Relaxed point defects in TlSr2CuO5 (P4/mmm)

Each is one defect in a periodic cell, named by the atoms that it adds and removes. Nearby atoms may have rearranged, and its site needn't be the most stable one. Unless it was free, the lattice is the bulk crystal's, which may come from another functional.

One O vacancy (Cu8O39Sr16Tl8), relaxed in r2SCAN:
71
Lattice="-7.373 -7.373 0 0 7.373 8.9843 -14.746 14.746 17.9687" pbc="T T T"
Tl -3.513 -3.513 0
O -1.843 -1.843 0
Tl -0.173 -0.173 0
Sr -5.53 -1.845 2.588
Sr -1.842 1.843 2.588
O -9.216 -3.685 4.492
O -7.374 -1.843 4.492
O -5.53 0.005 4.501
Cu -3.685 -0.001 4.455
O -3.692 1.843 4.501
Sr -5.53 1.843 6.275
Sr -9.216 -1.843 6.354
O -11.057 -0.002 6.906
O -7.344 0.029 6.947
O -7.344 3.658 6.947
O -3.715 3.658 6.947
Tl -14.692 0.054 8.984
Tl -11.113 0.054 8.984
O -12.903 1.843 8.984
O -9.252 1.843 8.984
Tl -11.113 3.633 8.984
Tl -7.546 3.86 8.984
O -9.216 5.53 8.984
O -5.53 5.566 8.984
O -7.344 3.658 11.021
O -11.057 3.689 11.063
O -7.375 7.371 11.063
O -3.684 7.371 11.063
Sr -12.903 5.531 11.573
Sr -9.216 5.53 11.614
Sr -9.218 9.216 11.573
Sr -5.53 9.216 11.582
Cu -14.747 3.688 13.44
Cu -11.058 3.688 13.44
Cu -7.374 7.372 13.44
O -16.589 3.688 13.477
O -14.747 5.53 13.477
O -11.058 5.53 13.477
Cu -14.747 7.372 13.513
O -12.903 7.378 13.468
Cu -11.058 7.372 13.513
O -9.216 7.372 13.477
O -11.065 9.216 13.468
O -7.368 9.216 13.485
Cu -11.058 11.061 13.513
O -5.53 11.054 13.485
Sr -16.589 5.53 15.339
Sr -12.903 5.528 15.38
Sr -12.903 9.216 15.371
Sr -9.215 9.216 15.38
O -18.461 7.402 15.932
O -14.748 7.371 15.89
O -14.748 11.062 15.89
O -11.057 11.062 15.89
O -16.553 9.216 17.969
Tl -14.692 11.006 17.969
O -12.903 12.867 17.969
Tl -10.886 14.573 17.969
O -18.461 11.031 20.006
O -14.748 11.062 20.047
O -14.717 14.775 20.006
O -11.088 14.775 20.006
Sr -16.589 12.903 20.599
Sr -12.903 16.589 20.678
O -20.276 11.054 22.452
O -18.431 12.903 22.461
O -16.589 14.745 22.461
O -14.741 16.589 22.452
Cu -14.747 18.434 22.498
Sr -20.276 12.904 24.365
Sr -16.591 16.589 24.365
